Relaxed point defects in Ag2ZnSnS4 (Pc)

Each is one defect in a periodic cell, named by the atoms that it adds and removes. Nearby atoms may have rearranged, and its site needn't be the most stable one. Unless it was free, the lattice is the bulk crystal's, which may come from another functional.

One S vacancy (Ag12S23Sn6Zn6, charge +2), loosely relaxed in r2SCAN:
47
Lattice="-6.6129 6.8347 0.0039 -6.6075 0 -8.15 -6.6183 -6.8347 8.1578" pbc="T T T"
Zn -10.063 2.26 -6.093
Ag -13.334 4.687 -5.906
Sn -6.921 0.567 -5.003
S -9.061 1.255 -4.226
Ag -10.093 -1.092 -4.072
Ag -9.838 5.72 -4.104
Sn -13.28 1.195 -4.03
S -5.724 -1.112 -3.824
Zn -13.234 -2.196 -2.061
S -12.435 2.339 -2.083
Ag -9.899 2.27 -2.054
Zn -6.697 -2.332 -2.05
S -8.993 -2.165 -2.013
Ag -16.644 2.339 -2.04
S -8.936 4.653 -1.956
Zn -6.77 5.326 -1.973
S -5.737 -1.329 -0.187
S -12.37 -1.298 -0.12
Ag -13.275 -5.803 -0.018
Sn -16.491 -1.174 0.003
Sn -9.964 -1.224 -0.015
Sn -3.35 -1.239 0.016
Ag -13.263 1.096 0.006
S -5.697 5.435 -0.013
S -15.792 1.133 0.06
S -9.22 1.093 0.096
S -2.63 1.072 0.202
Ag -6.84 0.707 0.587
Zn -9.891 -4.649 1.98
S -15.826 -2.4 1.973
S -9.274 -2.391 1.988
Ag -13.318 -2.285 2.011
Ag -6.763 -2.233 1.962
Zn -9.932 2.19 2.027
S -12.262 2.267 2.031
S -9.223 4.451 2.013
S -12.251 -4.604 2.055
S -5.771 2.3 2.139
S -9.036 -5.549 3.946
Ag -9.989 -1.06 4.043
Sn -13.223 1.265 3.975
S -9.076 1.312 3.997
S -5.976 -1.121 4.135
S -12.524 -1.066 4.161
S -5.952 -4.475 6.038
S -8.979 -2.115 6.141
Ag -9.263 -4.571 6.227

One S vacancy (Ag12S23Sn6Zn6, charge -2), loosely relaxed in r2SCAN:
47
Lattice="-6.6129 6.8347 0.0039 -6.6075 0 -8.15 -6.6183 -6.8347 8.1578" pbc="T T T"
Zn -9.913 2.248 -6.073
Ag -13.39 4.581 -6.07
S -8.938 1.322 -4.248
Ag -9.983 -0.949 -4.088
Sn -13.252 1.222 -4.066
Ag -10.077 5.854 -4.068
S -5.954 -1.134 -4.033
Sn -6.364 1.451 -3.697
Zn -6.632 -2.222 -2.19
Ag -10.002 2.312 -2.236
Ag -16.681 2.36 -2.085
S -12.552 2.354 -2.06
Zn -13.198 -2.155 -1.982
S -8.992 -2.132 -2.005
S -8.91 4.701 -1.993
Ag -13.209 -5.864 -0.236
S -5.717 -1.366 -0.203
S -5.731 5.386 -0.084
S -12.37 -1.229 -0.025
Sn -9.96 -1.17 -0.021
Sn -3.313 -1.159 -0.039
Sn -16.545 -1.141 0.035
S -9.246 1.171 0.031
S -15.875 1.178 0.073
Ag -13.345 1.155 0.108
S -2.644 1.157 0.082
Ag -6.869 0.691 0.51
S -9.223 -2.355 1.931
S -12.41 -4.937 1.995
Zn -10.164 -4.563 1.996
S -15.816 -2.333 2.004
Ag -6.699 -2.266 2.017
Zn -10.051 2.249 1.963
S -9.287 4.486 1.965
Ag -13.282 -2.446 2.055
S -12.319 2.23 2.135
S -5.682 2.212 2.092
S -9.142 -5.473 3.843
S -9.067 1.336 3.921
Ag -10.105 -0.922 4.057
Sn -13.23 0.838 4.106
S -5.921 -1.078 4.179
S -12.079 -2.366 4.262
S -5.965 -4.349 6.002
Zn -13.251 -1.75 6.003
Ag -9.418 -4.489 6.06
S -8.928 -2.035 6.202

One S vacancy (Ag12S23Sn6Zn6, charge +1, atomic moments summing to 0.7 μB), loosely relaxed in r2SCAN:
47
Lattice="-6.6129 6.8347 0.0039 -6.6075 0 -8.15 -6.6183 -6.8347 8.1578" pbc="T T T"
Zn -10.03 2.246 -6.022
Ag -13.312 4.523 -5.923
Sn -7.068 0.436 -5.235
Ag -10.013 -0.979 -4.088
S -9.055 1.378 -4.13
Ag -9.896 5.714 -4.107
Sn -13.261 1.188 -4.021
S -5.755 -1.102 -3.833
Zn -6.671 -2.285 -2.105
Zn -13.23 -2.183 -2.053
S -12.489 2.342 -2.06
S -8.988 -2.149 -2.015
Ag -16.613 2.348 -2.033
Ag -9.95 2.325 -1.993
S -8.924 4.691 -1.944
S -5.718 -1.389 -0.168
Ag -13.219 -5.736 -0.055
S -12.364 -1.298 -0.109
Sn -16.5 -1.17 0
Sn -9.958 -1.223 -0.018
Sn -3.336 -1.221 0.035
Ag -13.278 1.075 0.019
S -5.697 5.446 -0.017
S -15.799 1.135 0.077
S -9.228 1.099 0.11
S -2.633 1.097 0.208
Ag -6.86 0.633 0.569
Zn -9.959 -4.631 1.987
S -15.831 -2.388 1.965
S -9.239 -2.387 1.976
Ag -13.329 -2.313 2.025
Ag -6.731 -2.221 2.005
Zn -9.939 2.187 2.041
S -12.267 2.256 2.027
S -9.247 4.437 2.026
S -12.252 -4.583 2.08
S -5.74 2.2 2.119
S -9.043 -5.558 3.934
Ag -9.986 -1.078 4.027
Sn -13.238 1.266 3.967
S -9.065 1.298 4.001
S -12.521 -1.055 4.153
S -5.928 -1.117 4.162
S -5.928 -4.452 6.004
S -8.972 -2.117 6.141
Ag -9.265 -4.586 6.212
Zn -13.376 -1.486 6.181

One Ag vacancy (Ag11S24Sn6Zn6, charge -1), relaxed in r2SCAN:
47
Lattice="-6.6129 6.8347 0.0039 -6.6075 0 -8.15 -6.6183 -6.8347 8.1578" pbc="T T T"
Zn -9.907 2.191 -6.177
Ag -13.274 4.583 -6.206
S -9.026 1.299 -4.188
Ag -9.971 -1.082 -4.089
Sn -13.245 1.199 -4.072
Sn -6.596 1.224 -4.104
Ag -9.988 5.732 -4.085
S -5.919 -1.113 -3.983
Zn -13.22 -2.296 -2.066
Zn -6.612 -2.21 -2.058
Ag -9.978 2.339 -2.07
S -12.526 2.366 -2.078
S -5.897 2.375 -2.081
S -8.963 -2.176 -1.973
Ag -16.663 2.312 -2.044
Zn -6.576 4.642 -2.023
S -8.945 4.678 -1.964
S -12.348 -1.307 -0.135
S -5.72 -1.293 -0.123
S -5.764 5.682 -0.142
Sn -16.604 -1.191 -0.002
Sn -9.942 -1.207 0.004
Sn -3.292 -1.134 -0.003
Ag -13.311 1.07 0.03
Ag -6.674 1.101 0.02
S -15.831 1.116 0.103
S -9.226 1.112 0.09
S -2.5 1.122 0.097
S -12.305 -4.758 2.019
Zn -9.995 -4.638 2.031
S -15.83 -2.38 1.971
Ag -13.288 -2.417 1.992
S -9.22 -2.389 1.989
Ag -6.683 -2.304 2.018
Zn -9.948 2.213 2.021
S -9.215 4.451 1.973
S -12.284 2.163 2.103
S -5.66 2.2 2.111
S -9.047 -5.545 3.964
S -9.054 1.289 3.972
S -12.559 -1.122 4.142
Ag -10.028 -1.095 4.085
Sn -13.242 1.212 4.122
S -5.91 -1.115 4.18
Ag -9.947 -4.527 6.143
S -5.96 -4.524 6.135
S -8.964 -2.145 6.178

One Zn vacancy (Ag12S24Sn6Zn5, charge -2), relaxed in r2SCAN:
47
Lattice="-6.6129 6.8347 0.0039 -6.6075 0 -8.15 -6.6183 -6.8347 8.1578" pbc="T T T"
Ag -13.257 4.57 -6.152
Zn -9.926 2.243 -6.144
Sn -6.65 1.235 -4.15
S -9.091 1.279 -4.187
Ag -10.012 -1.113 -4.081
Sn -13.251 1.188 -4.053
Ag -9.97 5.896 -4.111
S -5.919 -1.102 -3.972
Zn -6.641 -2.213 -2.069
S -5.921 2.329 -2.093
S -12.551 2.361 -2.056
Ag -10.012 2.366 -2.08
Zn -6.569 4.592 -2.081
Zn -13.235 -2.249 -2.014
S -8.975 -2.131 -1.968
S -8.944 4.699 -2.006
Ag -16.511 2.269 -1.941
S -5.712 5.547 -0.157
S -5.722 -1.307 -0.122
S -12.343 -1.245 -0.117
Sn -3.308 -1.189 -0.024
Sn -16.501 -1.122 -0.04
Ag -6.704 1.085 0.011
Ag -13.26 -5.677 0.133
Sn -9.918 -1.19 0.07
Ag -13.416 1.086 0.108
S -2.615 1.128 0.075
S -9.243 1.166 0.065
S -15.901 1.138 0.213
S -9.261 -2.443 1.944
S -15.846 -2.367 1.965
Ag -13.288 -2.431 2
Ag -6.782 -2.337 1.986
Zn -9.951 2.205 2.022
S -9.203 4.463 1.971
S -5.677 2.17 2.107
S -12.164 -4.678 2.162
S -12.261 2.17 2.166
S -9.011 -5.463 3.818
Ag -9.932 -1.141 3.991
S -9.051 1.308 3.982
Sn -13.308 1.173 4.147
S -12.496 -1.126 4.162
S -5.941 -1.129 4.174
Ag -9.964 -4.631 5.963
S -5.862 -4.476 6.105
S -8.972 -2.227 6.158

One Zn vacancy (Ag12S24Sn6Zn5, charge -1, atomic moments summing to 0.8 μB), relaxed in r2SCAN:
47
Lattice="-6.6129 6.8347 0.0039 -6.6075 0 -8.15 -6.6183 -6.8347 8.1578" pbc="T T T"
Zn -9.939 2.235 -6.121
Ag -13.258 4.565 -6.144
S -9.082 1.285 -4.173
Ag -10.011 -1.102 -4.085
Sn -13.24 1.182 -4.051
Sn -6.644 1.235 -4.15
Ag -9.965 5.906 -4.098
S -5.908 -1.097 -3.975
Zn -6.634 -2.208 -2.068
S -5.9 2.335 -2.1
Ag -10.028 2.374 -2.068
Zn -6.578 4.586 -2.082
Zn -13.252 -2.252 -2.024
S -8.978 -2.141 -1.969
Ag -16.522 2.28 -2
S -12.566 2.356 -2.048
S -8.947 4.703 -2.003
S -5.732 5.563 -0.153
S -12.357 -1.258 -0.118
S -5.729 -1.309 -0.113
Sn -3.314 -1.185 -0.018
Sn -16.532 -1.145 -0.017
Ag -6.698 1.089 0
Sn -9.925 -1.184 0.053
S -15.862 1.129 0.132
S -2.619 1.14 0.08
S -9.24 1.16 0.065
Ag -13.27 -5.676 0.154
Ag -13.381 1.082 0.15
S -15.838 -2.358 1.986
Ag -13.282 -2.439 2.005
S -9.262 -2.421 1.965
Ag -6.787 -2.344 2.007
Zn -9.942 2.214 2.019
S -9.203 4.463 1.976
S -12.143 -4.666 2.148
S -5.684 2.172 2.107
S -12.259 2.181 2.162
S -9.013 -5.455 3.797
Ag -9.927 -1.131 3.999
S -9.053 1.272 3.973
Sn -13.297 1.17 4.142
S -12.494 -1.137 4.15
S -5.941 -1.142 4.173
Ag -9.938 -4.638 5.946
S -5.878 -4.478 6.107
S -8.998 -2.23 6.158

One Sn vacancy (Ag12S24Sn5Zn6, charge -4), relaxed in r2SCAN:
47
Lattice="-6.6129 6.8347 0.0039 -6.6075 0 -8.15 -6.6183 -6.8347 8.1578" pbc="T T T"
Zn -10.013 2.124 -6.024
Ag -13.154 4.594 -5.991
S -8.946 1.341 -4.262
Ag -9.888 -0.911 -4.113
Sn -13.182 1.198 -4.07
Ag -10.189 5.705 -4.042
S -6.02 -1.003 -3.949
Ag -9.947 2.338 -2.272
S -5.965 2.343 -2.279
Zn -6.502 -2.223 -2.197
Ag -16.606 2.321 -2.068
Zn -13.236 -2.237 -2.012
S -8.947 -2.184 -1.97
S -12.532 2.306 -2.028
Zn -6.542 4.446 -1.955
S -8.932 4.708 -1.953
Ag -6.656 1.219 -0.247
S -12.341 -1.332 -0.064
S -5.719 -1.302 -0.147
S -5.745 5.64 -0.104
Sn -9.918 -1.194 -0.02
Sn -3.308 -1.16 -0.01
S -9.254 1.134 0.044
Sn -16.573 -1.19 0.052
Ag -13.268 1.049 0.087
S -15.786 1.114 0.076
S -2.622 1.153 0.08
Ag -13.276 -5.574 0.223
Zn -10.086 -4.586 1.953
S -15.835 -2.393 1.988
S -9.163 -2.358 1.969
Ag -6.628 -2.26 2.001
S -5.777 2.1 2.004
Zn -9.898 2.224 1.992
S -9.191 4.454 1.97
Ag -13.283 -2.575 2.093
S -12.244 2.179 2.139
S -12.243 -4.78 2.283
S -9.058 -5.54 3.924
S -9.02 1.263 3.948
Ag -10.046 -1.112 4.076
Sn -13.295 1.166 4.097
S -12.565 -1.124 4.202
S -5.894 -1.143 4.214
Ag -10.147 -4.499 6.074
S -5.936 -4.489 6.088
S -8.969 -2.153 6.201

One Sn vacancy (Ag12S24Sn5Zn6, charge -3, atomic moments summing to 0.7 μB), relaxed in r2SCAN:
47
Lattice="-6.6129 6.8347 0.0039 -6.6075 0 -8.15 -6.6183 -6.8347 8.1578" pbc="T T T"
Zn -9.971 2.118 -5.994
Ag -13.177 4.61 -6.018
S -8.865 1.327 -4.252
Ag -9.9 -0.891 -4.102
Sn -13.208 1.202 -4.061
Ag -10.152 5.755 -4.088
S -5.985 -1.029 -3.96
Ag -9.965 2.295 -2.305
Zn -6.54 -2.203 -2.172
Ag -16.61 2.328 -2.071
S -5.91 2.376 -2.125
Zn -13.237 -2.232 -2.019
S -8.954 -2.176 -1.98
S -12.533 2.327 -2.036
Zn -6.59 4.499 -1.997
S -8.964 4.687 -1.974
S -12.342 -1.338 -0.067
S -5.723 -1.307 -0.137
Ag -6.65 1.155 -0.142
S -5.77 5.648 -0.108
Sn -16.577 -1.189 0.042
Sn -9.92 -1.187 -0.022
Sn -3.305 -1.16 -0.016
S -9.248 1.14 0.039
Ag -13.271 1.042 0.067
S -15.796 1.113 0.07
S -2.635 1.161 0.075
Ag -13.288 -5.565 0.253
Zn -10.09 -4.583 1.933
S -15.839 -2.391 1.985
S -9.177 -2.367 1.963
Ag -6.642 -2.275 2.018
Zn -9.905 2.231 1.987
S -5.748 2.17 2.049
S -9.198 4.47 1.975
Ag -13.293 -2.632 2.059
S -12.251 2.172 2.132
S -12.245 -4.828 2.329
S -9.039 -5.548 3.9
S -9.037 1.264 3.945
Ag -10.05 -1.118 4.066
Sn -13.273 1.159 4.097
S -12.576 -1.152 4.171
S -5.891 -1.128 4.208
Ag -10.085 -4.509 5.992
S -5.941 -4.494 6.096
S -8.977 -2.151 6.194

One interstitial S atom (Ag12S25Sn6Zn6, charge -2), loosely relaxed in r2SCAN:
49
Lattice="-6.6129 6.8347 0.0039 -6.6075 0 -8.15 -6.6183 -6.8347 8.1578" pbc="T T T"
Ag -13.159 4.461 -6.332
Zn -9.814 2.15 -6.187
S -8.897 1.117 -4.326
Sn -6.422 1.042 -4.157
Ag -10.014 -1.167 -4.123
Sn -13.202 1.183 -4.064
Ag -9.911 5.814 -4.053
S -12.486 5.477 -4.039
Zn -6.425 4.06 -2.5
Ag -9.815 2.187 -2.215
Zn -6.536 -2.313 -2.09
S -12.384 2.299 -2.102
Ag -16.619 2.377 -2.096
S -8.847 4.545 -2.108
Zn -13.439 -2.144 -1.987
S -8.888 -2.139 -1.99
S -6.017 1.789 -1.802
S -5.871 5.21 -0.519
Ag -13.328 -5.943 -0.217
S -5.574 -1.541 -0.144
S -12.324 -1.251 -0.146
Sn -3.163 -1.291 -0.126
S -15.561 1.172 -0.097
Sn -9.925 -1.238 -0.009
S -2.598 1.071 -0.03
Ag -13.085 1.146 0.111
S -9.242 1.08 0.097
Sn -16.855 -0.943 0.166
Ag -6.749 0.696 0.328
S -11.674 -6.075 1.665
Zn -9.856 -4.673 1.846
Ag -13.502 -2.146 1.815
S -9.109 4.437 1.934
S -15.948 -2.371 1.957
S -9.291 -2.387 2.005
Ag -6.801 -2.07 2.012
Zn -9.922 2.235 2.003
S -5.574 2.057 2.099
S -12.24 2.42 2.108
S -12.358 -3.555 3.471
S -9.033 -5.416 3.932
S -9.006 1.296 3.938
S -12.539 -0.783 4.137
Sn -13.245 1.439 4.085
Ag -10.046 -1.074 4.204
S -5.94 -1.143 4.227
Ag -10.189 -4.395 6.029
S -5.928 -4.302 6.118
S -9.117 -2.107 6.331

One interstitial S atom (Ag12S25Sn6Zn6, charge -1, atomic moments summing to 0.7 μB), loosely relaxed in r2SCAN:
49
Lattice="-6.6129 6.8347 0.0039 -6.6075 0 -8.15 -6.6183 -6.8347 8.1578" pbc="T T T"
Ag -13.147 4.436 -6.273
Zn -9.784 2.155 -6.21
Sn -6.47 0.987 -4.253
S -8.932 1.087 -4.344
Ag -10.036 -1.205 -4.128
Sn -13.183 1.191 -4.099
Ag -9.918 5.769 -4.093
S -12.475 5.436 -4.015
Ag -9.839 2.19 -2.253
Ag -16.605 2.381 -2.153
Zn -6.555 3.976 -2.231
Zn -6.549 -2.361 -2.082
S -12.399 2.252 -2.094
S -8.872 4.549 -2.084
Zn -13.421 -2.154 -2.003
S -8.9 -2.147 -1.986
S -5.95 1.681 -1.864
S -5.861 5.252 -0.435
Ag -13.277 -5.854 -0.244
S -5.58 -1.507 -0.162
S -12.341 -1.327 -0.113
Sn -3.166 -1.273 -0.094
S -15.656 1.137 -0.11
Sn -9.932 -1.231 -0.018
S -2.557 1.073 -0.04
Sn -16.775 -1.048 0.085
Ag -13.169 1.051 0.075
S -9.236 1.09 0.069
Ag -6.763 0.677 0.31
S -11.758 -5.964 1.732
Zn -9.875 -4.664 1.834
S -15.853 -2.369 1.927
S -9.095 4.438 1.938
S -9.304 -2.395 1.996
Ag -6.8 -2.058 1.989
Zn -9.92 2.248 1.979
S -12.247 2.43 1.993
Ag -13.396 -1.783 2.106
S -5.544 2.053 2.053
S -12.583 -3.438 3.77
S -9.017 -5.455 3.877
S -8.984 1.315 3.904
Sn -13.234 1.512 3.996
S -5.954 -1.142 4.214
Ag -9.958 -1.048 4.165
S -12.44 -0.686 4.202
Ag -10.142 -4.489 5.995
S -5.907 -4.302 6.056
S -9.107 -2.168 6.272

One interstitial Ag atom (Ag13S24Sn6Zn6, charge +1), relaxed in r2SCAN:
49
Lattice="-6.6129 6.8347 0.0039 -6.6075 0 -8.15 -6.6183 -6.8347 8.1578" pbc="T T T"
Zn -9.954 2.187 -6.172
Ag -13.32 4.549 -6.051
S -9.038 1.272 -4.238
Ag -10.006 -1.1 -4.13
Sn -13.212 1.237 -4.108
Ag -9.925 5.772 -4.082
S -5.845 -1.092 -3.971
Sn -6.642 1.186 -4.039
S -8.924 -2.179 -2.087
Zn -6.583 -2.229 -2.085
Zn -13.22 -2.117 -2.088
Ag -16.603 2.326 -2.132
Ag -9.976 2.317 -2.141
S -12.495 2.371 -2.106
S -5.905 2.387 -2.077
S -8.996 4.659 -1.981
Zn -6.696 4.576 -1.868
S -5.748 -1.267 -0.155
S -12.298 -1.198 -0.171
Sn -9.863 -1.185 -0.125
Ag -13.313 -5.664 -0.029
Sn -16.591 -1.223 0.022
Sn -3.345 -1.178 -0.028
S -15.828 1.079 -0.018
S -9.207 1.134 0.004
Ag -6.682 1.101 0.012
S -2.618 1.133 0.041
Ag -13.314 1.169 -0.014
S -5.776 5.6 -0.016
Ag -13.555 -2.833 1.22
S -9.11 -2.407 1.837
Zn -9.769 -4.686 1.909
Zn -9.936 2.238 1.903
S -9.228 4.471 1.94
S -15.84 -2.403 1.996
Ag -6.562 -2.287 2.006
S -12.17 -4.744 2.129
S -12.265 2.159 2.069
S -5.664 2.212 2.058
Ag -11.358 -2.304 2.875
S -9.03 -5.52 3.921
S -9.002 1.406 3.862
S -5.922 -1.077 4.131
Sn -13.245 1.311 4.09
S -12.591 -0.986 4.454
Ag -10.122 -0.569 4.758
Ag -10.008 -4.535 6.032
S -5.91 -4.353 6.07
S -8.964 -2.209 6.215

One interstitial Zn atom (Ag12S24Sn6Zn7, charge +2), relaxed in r2SCAN:
49
Lattice="-6.6129 6.8347 0.0039 -6.6075 0 -8.15 -6.6183 -6.8347 8.1578" pbc="T T T"
Zn -10 2.235 -6.146
Ag -13.305 4.522 -6.114
S -9.036 1.307 -4.24
Ag -9.996 -1.063 -4.092
Sn -13.217 1.245 -4.057
S -5.888 -1.083 -4.006
Sn -6.648 1.203 -4.024
Ag -10.004 5.876 -3.973
S -12.52 -1.071 -3.851
Ag -9.974 2.378 -2.162
Zn -6.565 -2.207 -2.071
Ag -16.566 2.345 -2.149
S -12.487 2.389 -2.07
S -5.874 2.376 -2.073
Zn -13.216 -2.203 -1.961
S -8.911 -2.163 -2.032
Zn -6.65 4.561 -1.988
S -8.954 4.707 -1.985
Ag -13.331 -5.758 -0.083
S -5.739 -1.291 -0.112
Sn -9.781 -1.106 -0.093
S -5.778 5.584 -0.104
Sn -16.603 -1.15 0.023
Sn -3.321 -1.167 -0.007
S -15.784 1.135 -0.021
Ag -13.253 1.055 -0.031
Ag -6.66 1.08 -0.001
S -9.185 1.21 0.001
S -12.242 -1.319 0.062
S -2.63 1.166 0.068
Ag -13.927 -3.263 1.113
Zn -9.677 -4.614 1.905
Zn -9.921 2.287 1.926
S -15.946 -2.312 2.043
S -9.344 -2.264 2.033
S -12.265 2.21 2.024
S -9.212 4.509 1.981
Ag -6.46 -2.203 2.148
S -5.693 2.18 2.079
S -12.117 -4.635 2.161
Zn -11.738 -2.208 2.329
S -8.965 -5.51 3.902
S -9.008 1.384 3.868
Sn -13.178 1.261 4.025
S -12.437 -1.097 4.236
Ag -9.963 -0.723 4.663
Ag -9.985 -4.587 6.004
S -5.865 -4.439 6.049
S -8.936 -2.254 6.299

One interstitial Zn atom (Ag12S24Sn6Zn7, charge +1, atomic moments summing to 0.7 μB), loosely relaxed in r2SCAN:
49
Lattice="-6.6129 6.8347 0.0039 -6.6075 0 -8.15 -6.6183 -6.8347 8.1578" pbc="T T T"
Zn -9.982 2.227 -6.154
Ag -13.284 4.554 -6.11
S -9.017 1.309 -4.241
Ag -10.012 -1.054 -4.093
Sn -13.248 1.268 -4.063
S -5.859 -1.098 -3.994
Sn -6.623 1.189 -4.014
Ag -9.952 5.894 -3.988
S -12.533 -1.034 -3.823
Ag -16.615 2.366 -2.182
Ag -9.975 2.368 -2.154
Zn -6.567 -2.201 -2.065
S -12.493 2.399 -2.082
S -8.911 -2.142 -2.03
S -5.875 2.306 -2.027
Zn -6.627 4.503 -2.033
S -8.949 4.694 -1.98
S -12.469 -4.292 -1.896
Zn -13.215 -2.123 -1.887
Ag -13.354 -5.797 -0.093
S -5.737 -1.309 -0.103
Sn -9.795 -1.106 -0.081
S -15.802 1.126 -0.051
S -5.787 5.551 -0.13
Sn -16.613 -1.157 0.012
Sn -3.323 -1.175 -0.012
Ag -13.282 1.103 -0.024
S -9.164 1.203 0.003
S -12.243 -1.242 0.132
Ag -6.654 1.046 0.057
S -2.651 1.157 0.052
Ag -13.877 -3.235 1.007
Zn -9.687 -4.684 1.906
S -12.271 2.291 1.943
Zn -9.976 2.315 1.886
S -15.909 -2.33 2.015
S -9.3 -2.316 1.996
S -9.192 4.523 1.981
S -12.143 -4.712 2.133
S -5.682 2.195 2.089
Ag -6.505 -2.189 2.194
Zn -11.676 -2.344 2.361
S -9.038 1.401 3.844
S -8.983 -5.482 3.897
Sn -13.096 1.281 4.092
S -12.451 -1.294 4.193
Ag -10.051 -0.699 4.609
Ag -9.971 -4.537 5.984
S -8.946 -2.199 6.267

One interstitial Sn atom (Ag12S24Sn7Zn6, charge +4), relaxed in r2SCAN:
49
Lattice="-6.6129 6.8347 0.0039 -6.6075 0 -8.15 -6.6183 -6.8347 8.1578" pbc="T T T"
Ag -13.32 4.525 -6.154
Zn -9.909 2.186 -6.069
Ag -10.108 -1.028 -4.132
Sn -13.286 1.22 -4.105
S -9.127 1.296 -4.072
Ag -9.994 5.719 -4.074
S -5.896 -1.155 -4.006
Sn -6.746 1.105 -3.882
Ag -10.087 -4.024 -2.581
Zn -13.307 -2.143 -2.16
Ag -10.116 2.518 -2.101
Zn -6.508 -2.238 -2.039
S -8.886 -1.976 -2.035
S -12.617 2.295 -2.034
S -5.876 2.364 -2.031
Zn -6.644 4.586 -2.01
S -8.968 4.722 -1.964
S -12.221 -1.412 -0.182
S -5.746 -1.231 -0.109
Sn -9.807 -0.767 -0.137
S -5.783 5.624 -0.117
Sn -16.622 -1.345 -0.017
Sn -3.324 -1.141 0.017
Ag -13.235 1.034 0.043
S -9.131 1.477 0.043
Ag -13.218 -5.605 0.142
Sn -10.814 -3.845 0.137
Ag -6.594 1.156 0.076
S -2.528 1.152 0.167
S -15.774 0.968 0.452
S -9.269 -2.318 1.679
Ag -6.748 -2.399 1.946
S -15.817 -2.404 2.009
Ag -13.35 -2.074 2.011
Zn -9.966 2.337 2.041
S -9.223 4.54 2.029
S -12.316 2.151 2.092
S -5.64 2.236 2.134
S -12.193 -4.671 2.314
Zn -10.098 -5.637 2.543
Ag -9.95 -1.167 3.787
S -9.118 1.244 3.921
S -6.014 -1.128 4.045
Sn -13.193 1.052 4.063
S -12.445 -1.217 4.201
S -8.957 -5.624 4.429
S -5.925 -4.43 6.011
S -9.002 -2.023 6.08
Ag -9.987 -4.314 6.353

One interstitial Sn atom (Ag12S24Sn7Zn6, charge +2), relaxed in r2SCAN:
49
Lattice="-6.6129 6.8347 0.0039 -6.6075 0 -8.15 -6.6183 -6.8347 8.1578" pbc="T T T"
Zn -9.914 2.184 -6.104
Ag -13.326 4.47 -6.095
S -9.063 1.211 -4.186
Ag -10.008 -1.163 -4.097
Sn -6.68 1.086 -4.089
Sn -13.182 1.216 -4.092
S -5.893 -1.172 -3.984
Ag -10.007 5.774 -4.017
Ag -16.639 2.343 -2.198
Ag -9.953 2.338 -2.116
S -5.957 2.341 -2.116
S -12.473 2.362 -2.099
Zn -6.606 -2.258 -2.043
Zn -13.18 -2.182 -2.013
S -8.946 -2.204 -2.022
Zn -6.69 4.608 -1.956
S -8.984 4.678 -1.972
S -15.776 0.95 -0.171
S -12.32 -1.32 -0.057
S -5.731 -1.273 -0.142
Sn -9.915 -1.188 -0.086
Ag -13.242 1.057 -0.069
S -5.717 5.491 -0.054
Ag -13.212 -5.794 -0.013
Sn -3.331 -1.21 0.016
S -9.214 1.111 0.027
Ag -6.701 1.067 0.045
Sn -16.541 -1.34 0.101
S -2.512 1.077 0.152
Zn -9.747 -4.819 1.681
S -9.101 -2.534 1.794
Zn -9.962 2.223 1.907
S -12.296 2.182 2.016
S -9.221 4.435 1.975
S -12.19 -4.698 2.109
S -15.785 -2.409 2.109
Ag -13.276 -2.314 2.052
Ag -6.552 -2.239 2.061
S -5.623 2.165 2.062
S -9.069 -5.518 3.847
S -8.977 1.383 3.844
Sn -10.718 -3.055 3.886
Sn -13.258 1.352 4.039
S -5.922 -1.11 4.209
S -12.58 -0.998 4.274
Ag -10.128 -0.452 4.958
S -5.928 -4.441 6.08
Ag -10.042 -4.738 6.252
S -8.936 -2.296 6.259

One interstitial Sn atom (Ag12S24Sn7Zn6, charge +1, atomic moments summing to 0.7 μB), relaxed in r2SCAN:
49
Lattice="-6.6129 6.8347 0.0039 -6.6075 0 -8.15 -6.6183 -6.8347 8.1578" pbc="T T T"
Zn -9.9 2.181 -6.105
Ag -13.308 4.473 -6.092
S -9.05 1.199 -4.19
Ag -10.033 -1.165 -4.117
Sn -6.658 1.091 -4.078
Sn -13.193 1.22 -4.099
S -5.903 -1.185 -3.979
Ag -10.014 5.726 -4.017
Ag -16.627 2.344 -2.205
Ag -9.949 2.313 -2.116
S -5.947 2.297 -2.074
S -12.472 2.371 -2.116
Zn -6.615 -2.255 -2.042
Zn -13.174 -2.169 -1.976
S -8.949 -2.186 -2.04
Zn -6.655 4.576 -1.978
S -8.965 4.652 -1.966
S -5.723 -1.294 -0.14
Sn -9.924 -1.185 -0.089
S -15.788 0.972 -0.146
Ag -13.269 1.106 -0.071
S -5.722 5.475 -0.057
Ag -13.206 -5.811 -0.014
S -12.33 -1.243 -0.045
Sn -3.324 -1.217 0.005
S -9.174 1.102 0.013
Sn -16.541 -1.324 0.1
Ag -6.672 1.039 0.065
S -2.512 1.067 0.148
Zn -9.818 -4.835 1.722
S -9.136 -2.532 1.783
S -12.267 2.244 1.913
Zn -9.981 2.24 1.862
Ag -13.262 -2.283 2.046
S -9.201 4.442 1.966
S -12.237 -4.69 2.102
S -15.775 -2.422 2.096
Ag -6.594 -2.241 2.075
S -5.611 2.16 2.059
S -9.144 -5.582 3.837
S -8.983 1.399 3.818
Sn -10.707 -3.061 3.926
Sn -13.231 1.392 4.058
S -5.943 -1.106 4.215
S -12.556 -1.085 4.269
Ag -10.146 -0.426 4.937
Ag -10.007 -4.762 6.224
S -5.883 -4.368 6.221
S -8.944 -2.273 6.257
